Relaxed surfaces of ScHf9N12 (C2/m)

Miller indices refer to the conventional cell with roughly a = 5.5 Å, b = 9.6 Å, c = 11.0 Å, beta = 109.5°. A slab's termination, or an adsorbate's site, needn't be the most stable one. Unless it was free, the lattice is the bulk crystal's, which may come from another functional.

A (10-2) slab (45 Hf, 60 N and 5 Sc atoms), relaxed in r2SCAN:
110
Lattice="9.5594 0 0 0 12.7445 0 0 0 24.1477" pbc="T T F"
N 0 3.246 7.384
N 0 9.589 7.378
Sc 4.78 1.587 7.544
N 0 6.354 7.626
N 3.063 6.512 7.624
N 6.496 6.512 7.624
Hf 4.78 7.929 7.589
N 0 12.707 7.644
N 2.998 0.098 7.654
N 6.561 0.098 7.654
N 3.006 3.115 7.683
N 6.553 3.115 7.683
Hf 1.651 4.753 7.698
Hf 7.909 4.753 7.698
N 3.056 9.466 7.69
N 6.504 9.466 7.69
Hf 1.649 11.142 7.719
Hf 7.911 11.142 7.719
Hf 1.547 1.629 7.772
Hf 8.012 1.629 7.772
Hf 1.547 8.016 7.761
Hf 8.012 8.016 7.761
N 4.78 1.603 9.639
N 4.78 7.984 9.636
N 1.668 1.531 9.844
N 7.891 1.531 9.844
N 1.658 4.839 9.778
N 7.901 4.839 9.778
N 1.638 7.898 9.841
N 7.921 7.898 9.841
N 1.691 11.192 9.789
N 7.869 11.192 9.789
Hf 3.272 12.743 9.842
Hf 6.287 12.743 9.842
Hf 3.233 3.191 9.851
Hf 6.326 3.191 9.851
N 4.78 4.75 9.892
Hf 0 6.349 9.856
Hf 3.268 6.356 9.874
Hf 6.291 6.356 9.874
Hf 3.22 9.563 9.884
Hf 6.339 9.563 9.884
N 4.78 11.132 9.939
Sc 0 12.718 9.854
N 0 0.002 11.981
N 0 6.382 12.019
Hf 1.585 1.59 12.057
Hf 7.974 1.59 12.057
N 0 3.156 12.128
N 3.118 3.228 12.072
N 6.442 3.228 12.072
Hf 1.525 4.769 12.074
Hf 4.78 4.769 12.074
Hf 8.034 4.769 12.074
N 3.118 6.31 12.076
N 6.442 6.31 12.076
Hf 1.585 7.947 12.091
Hf 7.974 7.947 12.091
N 3.071 9.601 12.076
N 6.488 9.601 12.076
Hf 1.525 11.141 12.074
Sc 4.78 11.141 12.074
Hf 8.035 11.141 12.074
N 3.071 12.681 12.071
N 6.488 12.681 12.071
N 0 9.536 12.167
N 4.78 11.15 14.209
N 1.638 1.639 14.306
N 7.921 1.639 14.306
Hf 0 3.188 14.291
Hf 3.268 3.182 14.274
Hf 6.291 3.182 14.274
N 4.78 4.788 14.255
Hf 3.233 6.347 14.297
Hf 6.326 6.347 14.297
N 1.668 8.007 14.304
N 7.891 8.007 14.304
Hf 3.272 9.539 14.305
Hf 6.287 9.539 14.305
Sc 0 9.564 14.294
Hf 3.22 12.719 14.264
Hf 6.339 12.719 14.264
N 1.658 4.699 14.37
N 7.901 4.699 14.37
N 1.691 11.09 14.359
N 7.869 11.09 14.359
N 4.78 1.554 14.512
N 4.78 7.935 14.509
Hf 1.547 1.522 16.386
Hf 8.012 1.522 16.386
Hf 1.651 4.784 16.45
Hf 7.909 4.784 16.45
Hf 1.547 7.909 16.375
Hf 8.012 7.909 16.375
Hf 1.649 11.14 16.429
Hf 7.911 11.14 16.429
N 3.056 0.072 16.458
N 6.504 0.072 16.458
N 3.063 3.026 16.524
N 6.496 3.026 16.524
N 0 3.184 16.522
N 3.006 6.423 16.465
N 6.553 6.423 16.465
N 2.998 9.439 16.494
N 6.561 9.439 16.494
N 0 9.575 16.504
Hf 4.78 1.608 16.559
Sc 4.78 7.95 16.603
N 0 6.292 16.764
N 0 12.693 16.77

A (132) slab (45 Hf, 60 N and 5 Sc atoms), relaxed in r2SCAN:
110
Lattice="9.5399 0 0 3.0881 12.6782 0 0 0 24.2608" pbc="T T F"
N 3.163 3.17 7.414
N 9.521 9.451 7.402
N 9.506 6.315 7.639
N 3.249 12.524 7.608
N 3.166 0.04 7.657
Hf 1.497 1.53 7.722
Hf 4.766 1.639 7.727
N 9.634 3.228 7.719
N 6.187 3.282 7.7
Hf 7.914 4.63 7.652
Hf 4.729 4.847 7.719
N 3.028 6.25 7.708
N 6.467 6.207 7.666
Hf 7.864 7.951 7.719
Hf 11.08 8.008 7.744
N 2.979 9.615 7.708
N 6.432 9.568 7.717
Hf 4.701 10.94 7.652
Sc 7.923 11.056 7.72
Hf 11.044 11.195 7.72
N 9.351 12.595 7.713
Hf 1.614 4.693 7.784
N 7.919 4.718 9.711
N 4.726 11.048 9.7
N 1.49 1.522 9.798
N 4.827 1.533 9.794
N 4.776 4.818 9.816
N 7.85 7.897 9.793
N 11.134 7.888 9.832
N 11.104 11.177 9.815
Hf 3.162 0.018 9.923
Hf 9.475 3.117 9.922
Hf 6.321 3.169 9.942
N 1.492 4.8 9.876
Hf 3.21 6.363 9.868
Hf 6.299 6.362 9.928
Hf 9.476 6.378 9.93
Hf 3.129 9.507 9.945
Hf 6.311 9.5 9.919
N 7.799 11.173 9.911
Sc 3.084 12.666 9.936
Hf 9.491 12.663 9.856
N 7.917 1.623 10.029
N 4.724 7.941 9.994
N 3.116 6.335 12.043
N 9.463 12.661 12.039
N 3.256 0.039 12.117
Hf 1.647 1.568 12.06
Sc 4.763 1.59 12.13
N 6.271 3.142 12.144
N 9.609 3.114 12.104
Hf 4.731 4.739 12.147
Hf 1.552 4.764 12.102
N 9.545 6.349 12.125
N 6.247 6.391 12.121
Hf 7.942 7.883 12.059
Hf 11.077 7.929 12.13
N 3.07 9.509 12.136
N 6.368 9.467 12.14
Hf 7.884 11.119 12.114
N 9.458 0.067 12.157
Hf 7.88 1.613 12.201
N 3.152 3.198 12.222
Hf 4.673 7.975 12.202
N 9.499 9.524 12.217
Hf 11.063 11.094 12.159
N 1.61 1.558 14.232
Hf 3.206 0.012 14.318
Hf 0.052 0.063 14.339
Hf 6.365 3.162 14.338
Sc 9.531 3.193 14.325
N 4.816 4.685 14.35
Hf 6.304 6.359 14.341
Hf 9.486 6.351 14.316
N 7.89 7.918 14.266
Hf 3.139 9.48 14.33
Hf 6.316 9.496 14.333
Hf 3.124 3.195 14.405
N 1.511 4.682 14.446
N 11.021 7.971 14.429
Hf 9.405 9.496 14.393
N 7.839 11.04 14.445
N 11.123 11.059 14.385
N 4.7 1.647 14.467
N 8.037 1.659 14.463
N 4.765 7.961 14.468
N 7.889 4.811 14.561
N 4.696 11.141 14.55
Hf 4.761 1.541 16.534
Hf 8.03 1.65 16.539
N 3.264 3.264 16.548
Hf 1.571 4.663 16.541
Sc 4.692 4.802 16.541
N 6.183 6.29 16.544
Hf 4.751 7.907 16.541
Hf 11.075 7.851 16.517
Hf 7.886 11.012 16.542
Hf 11.001 11.165 16.477
N 12.521 12.631 16.542
N 6.361 3.14 16.604
Hf 7.914 4.919 16.609
N 9.636 6.244 16.553
N 3.109 9.543 16.622
N 9.587 9.609 16.553
N 6.148 9.652 16.594
Hf 4.701 11.228 16.608
N 6.428 12.577 16.561
N 9.366 3.335 16.652
N 6.364 0.011 16.847
N 3.094 6.408 16.859
